Relaxed surfaces of Zn2SiS4 (I-42m)

Miller indices refer to the conventional cell with roughly a = 5.5 Å, c = 9.8 Å. A slab's termination, or an adsorbate's site, needn't be the most stable one. Unless it was free, the lattice is the bulk crystal's, which may come from another functional.

A (101) slab (12 S, 3 Si and 6 Zn atoms), relaxed in r2SCAN:
21
Lattice="5.4705 0 0 -2.7353 5.556 0 0 0 26.7951" pbc="T T F"
S 3.979 2.522 6.887
Zn -0.257 0.986 7.945
S 1.453 4.493 8.015
Si 2.803 2.914 8.552
S 1.548 1.3 9.243
Zn 0.032 4.938 9.82
S -1.446 3.226 10.288
S 1.314 5.394 11.729
Zn 2.759 3.622 12.208
S 1.477 1.769 12.828
Si 2.762 0.17 13.398
S -1.259 4.126 13.967
Zn 0.023 2.274 14.587
S 4.049 0.501 15.066
S 1.289 2.67 16.507
Zn 2.767 0.957 16.975
S -1.188 4.595 17.552
Si 0.068 2.982 18.243
S 4.188 1.403 18.78
Zn 2.479 4.91 18.85
S 1.244 3.374 19.908

A (100) slab (16 S, 4 Si and 8 Zn atoms), relaxed in r2SCAN:
28
Lattice="5.4705 0 0 0 9.6722 0 0 0 24.719" pbc="T T F"
S 4.262 1.215 6.898
S 1.208 8.458 6.898
Si 0 0 8.074
Zn 3.029 1.969 8.579
Zn 2.442 7.704 8.579
S 1.215 1.079 9.543
S 4.255 8.593 9.543
S 4.027 3.746 9.687
S 1.443 5.926 9.687
Zn 0.02 2.447 10.984
Si 2.735 4.836 10.997
Zn 5.451 7.225 10.984
S 1.463 3.716 12.283
S 4.008 5.956 12.283
S 4.198 1.12 12.436
S 1.273 8.552 12.436
Si 0 0 13.722
Zn 2.755 2.389 13.735
Zn 2.716 7.283 13.735
S 1.292 1.09 15.032
S 4.178 8.582 15.032
S 3.95 3.757 15.176
S 1.52 5.915 15.176
Zn 0.294 2.868 16.14
Zn 5.177 6.805 16.14
Si 2.735 4.836 16.645
S 1.527 3.621 17.821
S 3.944 6.051 17.821
